Relaxed structures from a DFT study of PF3 adsorbed on Co/Si-terminated CoSi(100) precovered with 15.4 Si per nm²

They can include metastable forms and reference structures, such as a clean host or a free molecule. Learned potentials proposed many of the starting structures, and made any amorphous part.

A slab (Co64F3PSi88), relaxed in rev-vdW-DF2 with the first 64 atoms held:
156
Lattice="12.4992 0 0 0 12.4992 0 0 0 27.5" pbc="T T F"
Co 0 2.219 6
Co 6.25 2.219 6
Co 3.125 5.344 6
Co 9.374 5.344 6
Co 0 8.469 6
Co 6.25 8.469 6
Co 3.125 11.594 6
Co 9.374 11.594 6
Si 0.983 0 6.055
Si 7.232 0 6.055
Si 4.107 3.125 6.055
Si 10.357 3.125 6.055
Si 0.983 6.25 6.055
Si 7.232 6.25 6.055
Si 4.107 9.374 6.055
Si 10.357 9.374 6.055
Si 4.687 0.58 6.874
Si 10.937 0.58 6.874
Co 2.468 1.562 6.929
Co 8.718 1.562 6.929
Si 1.562 3.704 6.874
Si 7.812 3.704 6.874
Co 5.593 4.687 6.929
Co 11.842 4.687 6.929
Si 4.687 6.829 6.874
Si 10.937 6.829 6.874
Co 2.468 7.812 6.929
Co 8.718 7.812 6.929
Si 1.562 9.954 6.874
Si 7.812 9.954 6.874
Co 5.593 10.937 6.929
Co 11.842 10.937 6.929
Co 4.687 2.468 8.21
Co 10.937 2.468 8.21
Co 1.562 5.593 8.21
Co 7.812 5.593 8.21
Co 4.687 8.718 8.21
Co 10.937 8.718 8.21
Co 1.562 11.842 8.21
Co 7.812 11.842 8.21
Si 0.58 1.562 8.264
Si 6.829 1.562 8.264
Si 3.704 4.687 8.264
Si 9.954 4.687 8.264
Si 0.58 7.812 8.264
Si 6.829 7.812 8.264
Si 3.704 10.937 8.264
Si 9.954 10.937 8.264
Co 5.344 0 9.138
Co 11.594 0 9.138
Si 3.125 0.983 9.084
Si 9.374 0.983 9.084
Co 2.219 3.125 9.138
Co 8.469 3.125 9.138
Si 0 4.107 9.084
Si 6.25 4.107 9.084
Co 5.344 6.25 9.138
Co 11.594 6.25 9.138
Si 3.125 7.232 9.084
Si 9.374 7.232 9.084
Co 2.219 9.374 9.138
Co 8.469 9.374 9.138
Si 0 10.357 9.084
Si 6.25 10.357 9.084
Co 0.003 2.207 10.427
Co 6.246 2.214 10.431
Co 3.125 5.338 10.436
Co 9.376 5.329 10.438
Co 0.003 8.456 10.427
Co 6.246 8.463 10.431
Co 3.125 11.588 10.437
Co 9.376 11.579 10.437
Si 7.235 0.001 10.474
Si 4.117 3.138 10.492
Si 10.361 3.121 10.481
Si 0.984 6.247 10.474
Si 7.235 6.251 10.475
Si 4.117 9.387 10.493
Si 10.36 9.37 10.48
Si 0.984 12.497 10.472
Si 4.694 0.592 11.31
Si 10.945 0.558 11.287
Co 2.493 1.568 11.308
Co 8.731 1.552 11.313
Si 1.568 3.707 11.288
Si 7.815 3.704 11.287
Co 5.602 4.712 11.347
Si 4.694 6.841 11.31
Si 10.946 6.806 11.287
Co 2.494 7.818 11.308
Co 8.731 7.801 11.314
Si 1.567 9.957 11.287
Si 7.815 9.953 11.287
Co 5.602 10.961 11.347
Co 11.835 4.685 11.375
Co 11.834 10.935 11.37
Si 0.612 1.51 12.709
Si 6.828 1.535 12.746
Co 10.983 2.394 12.66
Co 4.73 2.482 12.702
Co 1.557 5.589 12.676
Co 7.821 5.607 12.681
Si 0.613 7.759 12.712
Si 6.828 7.784 12.747
Co 10.981 8.64 12.657
Co 4.73 8.732 12.704
Co 1.555 11.839 12.675
Co 7.82 11.857 12.679
Si 9.957 4.625 12.785
Si 3.712 4.664 12.764
Si 3.712 10.915 12.764
Si 9.955 10.875 12.781
Si 3.121 0.943 13.408
Si 9.398 0.902 13.422
Si 3.121 7.191 13.408
Si 9.398 7.151 13.423
Si 0.015 10.223 13.447
Co 8.454 3.016 13.48
Co 2.187 3.058 13.53
Si 0.022 3.972 13.453
Si 6.297 4.114 13.453
Co 2.188 9.31 13.527
Co 8.455 9.266 13.48
Si 6.297 10.366 13.454
Co 5.231 6.216 13.648
Co 5.231 12.468 13.647
Co 11.545 6.152 13.703
Co 11.543 12.403 13.693
Si 11.567 2.099 15.021
Si 1.48 5.446 15.039
Si 7.764 6.029 15.047
Si 11.555 8.352 15.016
Si 1.488 11.681 15.033
Si 7.756 12.283 15.041
Si 5.355 2.746 15.15
Si 5.361 9.001 15.154
Si 7.576 2.068 15.482
Si 9.58 3.213 15.52
Si 10.166 5.477 15.493
Si 7.578 8.315 15.48
Si 9.575 9.471 15.527
Si 10.159 11.734 15.486
Si 3.122 2.215 15.582
Si 3.718 6.172 15.568
Si 3.13 8.463 15.578
Si 3.717 12.421 15.567
Si 1.061 3.254 15.741
Si 1.06 9.486 15.72
Si 5.755 5.034 15.833
Si 5.754 11.287 15.839
Si 12.17 0.209 16.264
Si 12.174 6.47 16.274
F 2.285 11.289 18.542
P 0.888 10.569 18.831
F 1.478 9.23 19.468
F 0.562 11.319 20.201

A slab (Co64F3PSi88), relaxed in rev-vdW-DF2 with the first 64 atoms held:
156
Lattice="12.4992 0 0 0 12.4992 0 0 0 27.5" pbc="T T F"
Co 0 2.219 6
Co 6.25 2.219 6
Co 3.125 5.344 6
Co 9.374 5.344 6
Co 0 8.469 6
Co 6.25 8.469 6
Co 3.125 11.594 6
Co 9.374 11.594 6
Si 0.983 0 6.055
Si 7.232 0 6.055
Si 4.107 3.125 6.055
Si 10.357 3.125 6.055
Si 0.983 6.25 6.055
Si 7.232 6.25 6.055
Si 4.107 9.374 6.055
Si 10.357 9.374 6.055
Si 4.687 0.58 6.874
Si 10.937 0.58 6.874
Co 2.468 1.562 6.929
Co 8.718 1.562 6.929
Si 1.562 3.704 6.874
Si 7.812 3.704 6.874
Co 5.593 4.687 6.929
Co 11.842 4.687 6.929
Si 4.687 6.829 6.874
Si 10.937 6.829 6.874
Co 2.468 7.812 6.929
Co 8.718 7.812 6.929
Si 1.562 9.954 6.874
Si 7.812 9.954 6.874
Co 5.593 10.937 6.929
Co 11.842 10.937 6.929
Co 4.687 2.468 8.21
Co 10.937 2.468 8.21
Co 1.562 5.593 8.21
Co 7.812 5.593 8.21
Co 4.687 8.718 8.21
Co 10.937 8.718 8.21
Co 1.562 11.842 8.21
Co 7.812 11.842 8.21
Si 0.58 1.562 8.264
Si 6.829 1.562 8.264
Si 3.704 4.687 8.264
Si 9.954 4.687 8.264
Si 0.58 7.812 8.264
Si 6.829 7.812 8.264
Si 3.704 10.937 8.264
Si 9.954 10.937 8.264
Co 5.344 0 9.138
Co 11.594 0 9.138
Si 3.125 0.983 9.084
Si 9.374 0.983 9.084
Co 2.219 3.125 9.138
Co 8.469 3.125 9.138
Si 0 4.107 9.084
Si 6.25 4.107 9.084
Co 5.344 6.25 9.138
Co 11.594 6.25 9.138
Si 3.125 7.232 9.084
Si 9.374 7.232 9.084
Co 2.219 9.374 9.138
Co 8.469 9.374 9.138
Si 0 10.357 9.084
Si 6.25 10.357 9.084
Co 0.003 2.208 10.426
Co 6.246 2.214 10.431
Co 3.125 5.339 10.437
Co 9.376 5.329 10.438
Co 0.003 8.454 10.427
Co 6.245 8.463 10.431
Co 3.127 11.589 10.436
Co 9.375 11.579 10.437
Si 0.985 0 10.467
Si 7.235 0.002 10.475
Si 4.118 3.139 10.493
Si 10.361 3.121 10.481
Si 0.984 6.247 10.475
Si 7.234 6.251 10.475
Si 4.118 9.388 10.493
Si 10.36 9.369 10.48
Si 4.695 0.592 11.31
Si 10.945 0.556 11.287
Co 2.494 1.571 11.306
Co 8.732 1.551 11.314
Si 1.568 3.708 11.289
Si 7.815 3.704 11.287
Co 5.602 4.712 11.348
Si 4.694 6.841 11.312
Si 10.946 6.806 11.288
Co 2.493 7.82 11.311
Co 8.731 7.801 11.314
Si 1.566 9.955 11.284
Si 7.815 9.954 11.287
Co 5.604 10.961 11.348
Co 11.835 4.684 11.375
Co 11.833 10.932 11.368
Si 0.614 1.51 12.707
Si 6.829 1.535 12.747
Co 10.984 2.391 12.659
Co 4.729 2.482 12.704
Co 1.557 5.588 12.677
Co 7.821 5.607 12.681
Si 0.612 7.76 12.713
Si 6.828 7.785 12.748
Co 10.981 8.641 12.658
Co 4.729 8.733 12.706
Co 1.558 11.838 12.656
Co 7.822 11.857 12.681
Si 9.956 4.624 12.782
Si 3.712 4.665 12.766
Si 3.714 10.916 12.764
Si 9.956 10.874 12.781
Si 3.119 0.94 13.407
Si 9.4 0.902 13.423
Si 3.12 7.194 13.411
Si 9.398 7.151 13.424
Si 0.015 10.223 13.447
Co 8.454 3.017 13.481
Co 2.186 3.057 13.534
Si 0.02 3.971 13.457
Si 6.296 4.115 13.454
Co 2.183 9.32 13.534
Co 8.455 9.267 13.48
Si 6.297 10.366 13.456
Co 5.232 6.218 13.648
Co 5.231 12.47 13.648
Co 11.544 6.15 13.695
Co 11.547 12.4 13.689
Si 11.567 2.096 15.016
Si 1.496 5.439 15.039
Si 7.764 6.03 15.047
Si 11.566 8.356 15.018
Si 1.504 11.679 14.99
Si 7.767 12.281 15.047
Si 5.354 2.741 15.149
Si 5.357 9.002 15.157
Si 7.577 2.067 15.482
Si 9.582 3.211 15.524
Si 10.169 5.476 15.488
Si 7.578 8.316 15.481
Si 9.579 9.468 15.523
Si 10.176 11.73 15.488
Si 3.12 2.212 15.584
Si 3.724 6.178 15.57
Si 3.121 8.468 15.578
Si 3.717 12.419 15.571
Si 1.059 3.251 15.747
Si 5.758 5.031 15.832
Si 1.057 9.51 15.761
Si 5.76 11.287 15.835
Si 12.207 0.203 16.248
Si 12.183 6.465 16.259
P 2.178 11.473 18.442
F 3.324 10.45 18.884
F 2.615 0.188 19.38
F 1.023 10.895 19.378

A slab (Co64F3PSi88), relaxed in rev-vdW-DF2 with the first 64 atoms held:
156
Lattice="12.4992 0 0 0 12.4992 0 0 0 27.5" pbc="T T F"
Co 0 2.219 6
Co 6.25 2.219 6
Co 3.125 5.344 6
Co 9.374 5.344 6
Co 0 8.469 6
Co 6.25 8.469 6
Co 3.125 11.594 6
Co 9.374 11.594 6
Si 0.983 0 6.055
Si 7.232 0 6.055
Si 4.107 3.125 6.055
Si 10.357 3.125 6.055
Si 0.983 6.25 6.055
Si 7.232 6.25 6.055
Si 4.107 9.374 6.055
Si 10.357 9.374 6.055
Si 4.687 0.58 6.874
Si 10.937 0.58 6.874
Co 2.468 1.562 6.929
Co 8.718 1.562 6.929
Si 1.562 3.704 6.874
Si 7.812 3.704 6.874
Co 5.593 4.687 6.929
Co 11.842 4.687 6.929
Si 4.687 6.829 6.874
Si 10.937 6.829 6.874
Co 2.468 7.812 6.929
Co 8.718 7.812 6.929
Si 1.562 9.954 6.874
Si 7.812 9.954 6.874
Co 5.593 10.937 6.929
Co 11.842 10.937 6.929
Co 4.687 2.468 8.21
Co 10.937 2.468 8.21
Co 1.562 5.593 8.21
Co 7.812 5.593 8.21
Co 4.687 8.718 8.21
Co 10.937 8.718 8.21
Co 1.562 11.842 8.21
Co 7.812 11.842 8.21
Si 0.58 1.562 8.264
Si 6.829 1.562 8.264
Si 3.704 4.687 8.264
Si 9.954 4.687 8.264
Si 0.58 7.812 8.264
Si 6.829 7.812 8.264
Si 3.704 10.937 8.264
Si 9.954 10.937 8.264
Co 5.344 0 9.138
Co 11.594 0 9.138
Si 3.125 0.983 9.084
Si 9.374 0.983 9.084
Co 2.219 3.125 9.138
Co 8.469 3.125 9.138
Si 0 4.107 9.084
Si 6.25 4.107 9.084
Co 5.344 6.25 9.138
Co 11.594 6.25 9.138
Si 3.125 7.232 9.084
Si 9.374 7.232 9.084
Co 2.219 9.374 9.138
Co 8.469 9.374 9.138
Si 0 10.357 9.084
Si 6.25 10.357 9.084
Co 0.003 2.206 10.428
Co 6.246 2.213 10.428
Co 3.125 5.339 10.436
Co 9.377 5.329 10.436
Co 0.004 8.457 10.427
Co 6.246 8.465 10.433
Co 3.124 11.587 10.437
Co 9.376 11.578 10.439
Si 7.235 -0.001 10.475
Si 4.116 3.139 10.485
Si 10.362 3.12 10.48
Si 0.985 6.248 10.472
Si 7.235 6.254 10.473
Si 4.118 9.388 10.496
Si 10.361 9.371 10.481
Si 0.984 12.496 10.475
Si 4.69 0.588 11.307
Si 10.945 0.556 11.289
Co 2.49 1.57 11.31
Co 8.733 1.551 11.311
Si 1.567 3.707 11.288
Si 7.815 3.704 11.282
Co 5.602 4.713 11.34
Si 4.696 6.843 11.311
Si 10.946 6.807 11.286
Co 2.496 7.817 11.309
Co 8.73 7.802 11.315
Si 1.569 9.957 11.29
Si 7.816 9.953 11.291
Co 11.835 4.684 11.373
Co 11.835 10.935 11.377
Co 5.602 10.963 11.352
Si 0.611 1.511 12.714
Si 6.829 1.533 12.735
Co 10.982 2.392 12.659
Co 4.727 2.476 12.681
Co 1.558 5.587 12.672
Co 7.823 5.608 12.674
Si 0.614 7.757 12.71
Co 10.983 8.642 12.656
Co 4.732 8.734 12.712
Co 1.556 11.84 12.68
Co 7.819 11.857 12.686
Si 9.955 4.625 12.779
Si 3.714 4.662 12.759
Si 6.829 7.786 12.753
Si 3.712 10.918 12.769
Si 9.956 10.874 12.785
Si 3.115 0.949 13.416
Si 9.394 0.906 13.424
Si 6.296 4.111 13.438
Si 9.402 7.148 13.423
Si 3.125 7.187 13.409
Co 8.447 3.021 13.473
Co 2.184 3.069 13.538
Si 0.016 3.974 13.455
Co 2.189 9.305 13.528
Co 8.458 9.263 13.487
Si 0.021 10.22 13.456
Si 6.296 10.37 13.461
Co 5.238 6.207 13.642
Co 11.546 6.15 13.687
Co 11.54 12.4 13.701
Co 5.227 12.484 13.656
Si 11.557 2.101 15.019
Si 1.528 5.419 15.029
Si 7.743 6.031 15.034
Si 11.573 8.342 15.008
Si 1.479 11.691 15.042
Si 5.352 2.67 15.077
Si 7.794 12.274 15.062
Si 5.358 9.034 15.181
Si 7.587 2.063 15.49
Si 9.576 3.236 15.503
Si 10.168 5.5 15.485
Si 7.569 8.314 15.482
Si 9.585 9.438 15.536
Si 10.173 11.7 15.492
Si 3.118 2.217 15.598
Si 3.746 6.17 15.566
Si 3.129 8.462 15.577
Si 3.71 12.427 15.578
Si 1.064 9.496 15.738
Si 1.052 3.246 15.755
Si 5.763 4.979 15.81
Si 5.761 11.316 15.839
Si 12.208 6.45 16.242
Si 12.171 0.215 16.271
P 4.951 2.95 18.593
F 3.792 4.015 18.858
F 6.11 3.694 19.394
F 4.542 1.916 19.737

A slab (Co64F3PSi88), relaxed in rev-vdW-DF2 with the first 64 atoms held:
156
Lattice="12.4992 0 0 0 12.4992 0 0 0 27.5" pbc="T T F"
Co 0 2.219 6
Co 6.25 2.219 6
Co 3.125 5.344 6
Co 9.374 5.344 6
Co 0 8.469 6
Co 6.25 8.469 6
Co 3.125 11.594 6
Co 9.374 11.594 6
Si 0.983 0 6.055
Si 7.232 0 6.055
Si 4.107 3.125 6.055
Si 10.357 3.125 6.055
Si 0.983 6.25 6.055
Si 7.232 6.25 6.055
Si 4.107 9.374 6.055
Si 10.357 9.374 6.055
Si 4.687 0.58 6.874
Si 10.937 0.58 6.874
Co 2.468 1.562 6.929
Co 8.718 1.562 6.929
Si 1.562 3.704 6.874
Si 7.812 3.704 6.874
Co 5.593 4.687 6.929
Co 11.842 4.687 6.929
Si 4.687 6.829 6.874
Si 10.937 6.829 6.874
Co 2.468 7.812 6.929
Co 8.718 7.812 6.929
Si 1.562 9.954 6.874
Si 7.812 9.954 6.874
Co 5.593 10.937 6.929
Co 11.842 10.937 6.929
Co 4.687 2.468 8.21
Co 10.937 2.468 8.21
Co 1.562 5.593 8.21
Co 7.812 5.593 8.21
Co 4.687 8.718 8.21
Co 10.937 8.718 8.21
Co 1.562 11.842 8.21
Co 7.812 11.842 8.21
Si 0.58 1.562 8.264
Si 6.829 1.562 8.264
Si 3.704 4.687 8.264
Si 9.954 4.687 8.264
Si 0.58 7.812 8.264
Si 6.829 7.812 8.264
Si 3.704 10.937 8.264
Si 9.954 10.937 8.264
Co 5.344 0 9.138
Co 11.594 0 9.138
Si 3.125 0.983 9.084
Si 9.374 0.983 9.084
Co 2.219 3.125 9.138
Co 8.469 3.125 9.138
Si 0 4.107 9.084
Si 6.25 4.107 9.084
Co 5.344 6.25 9.138
Co 11.594 6.25 9.138
Si 3.125 7.232 9.084
Si 9.374 7.232 9.084
Co 2.219 9.374 9.138
Co 8.469 9.374 9.138
Si 0 10.357 9.084
Si 6.25 10.357 9.084
Co 0.003 2.205 10.427
Co 6.245 2.213 10.431
Co 3.127 5.339 10.436
Co 9.375 5.329 10.436
Co 0.004 8.457 10.426
Co 6.246 8.464 10.432
Co 3.125 11.589 10.438
Co 9.376 11.579 10.438
Si 7.234 0.001 10.475
Si 4.118 3.138 10.493
Si 10.36 3.12 10.479
Si 0.985 6.25 10.467
Si 7.235 6.251 10.475
Si 4.118 9.389 10.493
Si 10.361 9.371 10.481
Si 0.984 12.497 10.475
Si 4.693 0.592 11.312
Si 10.946 0.556 11.288
Co 2.493 1.571 11.312
Co 8.731 1.552 11.314
Si 1.566 3.706 11.284
Si 7.815 3.704 11.287
Co 5.604 4.711 11.347
Si 4.695 6.842 11.31
Si 10.945 6.806 11.286
Co 2.495 7.821 11.306
Co 8.731 7.801 11.314
Si 1.568 9.958 11.289
Si 7.815 9.953 11.288
Co 5.602 10.961 11.348
Co 11.833 4.683 11.367
Co 11.836 10.933 11.375
Si 0.612 1.511 12.713
Si 6.828 1.535 12.747
Co 10.981 2.392 12.658
Co 4.728 2.483 12.705
Co 1.558 5.588 12.655
Co 7.822 5.608 12.681
Si 0.614 7.759 12.706
Si 6.829 7.785 12.748
Co 10.984 8.641 12.658
Co 4.73 8.732 12.705
Co 1.557 11.838 12.678
Co 7.821 11.857 12.681
Si 9.956 4.625 12.78
Si 3.714 4.666 12.763
Si 3.712 10.915 12.767
Si 9.956 10.874 12.783
Si 3.119 0.946 13.412
Si 9.398 0.902 13.424
Si 0.014 3.973 13.447
Si 3.12 7.189 13.406
Si 9.4 7.151 13.423
Co 8.454 3.018 13.48
Co 2.182 3.072 13.537
Si 6.297 4.116 13.455
Co 2.186 9.306 13.534
Co 8.455 9.266 13.482
Si 0.02 10.22 13.457
Si 6.296 10.365 13.455
Co 5.233 6.219 13.647
Co 5.231 12.469 13.648
Co 11.547 6.15 13.686
Co 11.543 12.399 13.696
Si 11.565 2.106 15.018
Si 1.512 5.423 14.988
Si 7.764 6.031 15.045
Si 11.568 8.344 15.014
Si 1.495 11.687 15.039
Si 7.769 12.278 15.049
Si 5.356 2.746 15.153
Si 5.354 8.995 15.153
Si 7.579 2.066 15.481
Si 9.579 3.22 15.522
Si 10.177 5.483 15.487
Si 7.576 8.316 15.481
Si 9.583 9.456 15.526
Si 10.17 11.721 15.488
Si 3.12 2.217 15.581
Si 3.722 6.169 15.571
Si 3.12 8.46 15.584
Si 3.724 12.427 15.57
Si 1.059 9.499 15.747
Si 1.056 3.258 15.766
Si 5.761 5.032 15.834
Si 5.759 11.285 15.833
Si 12.213 6.448 16.241
Si 12.182 0.215 16.259
P 2.163 5.276 18.439
F 3.316 4.285 18.931
F 2.575 6.531 19.334
F 1.006 4.718 19.385
